Relaxed surfaces of KAcS2 (Fd-3m)

Miller indices refer to the conventional cell with roughly a = 12.5 Å. A slab's termination, or an adsorbate's site, needn't be the most stable one. Unless it was free, the lattice is the bulk crystal's, which may come from another functional.

A (100) slab (8 Ac, 8 K and 16 S atoms), relaxed in r2SCAN+rVV10:
32
Lattice="8.8414 0 0 0 8.8414 0 0 0 25.4308" pbc="T T F"
S 6.631 1.963 7.966
K 4.509 4.421 7.978
K 8.753 4.421 7.978
S 6.631 6.878 7.966
Ac 4.474 0 8.137
Ac 8.788 0 8.137
S 2.21 2.006 8.154
S 2.21 6.836 8.154
S 0.177 0 11.028
S 4.244 0 11.028
Ac 2.21 2.234 11.129
Ac 2.21 6.607 11.129
K 6.631 2.231 11.154
K 6.631 6.61 11.154
S 0.175 4.421 11.29
S 4.246 4.421 11.29
S 2.21 2.385 14.141
S 2.21 6.456 14.141
K 0.021 0 14.277
K 4.4 0 14.277
Ac 0.024 4.421 14.302
Ac 4.397 4.421 14.302
S 6.631 2.387 14.403
S 6.631 6.454 14.403
Ac 6.631 2.157 17.293
S 4.625 4.421 17.277
S 8.637 4.421 17.277
Ac 6.631 6.685 17.293
S 4.668 0 17.465
S 8.594 0 17.465
K 2.21 2.122 17.453
K 2.21 6.72 17.453
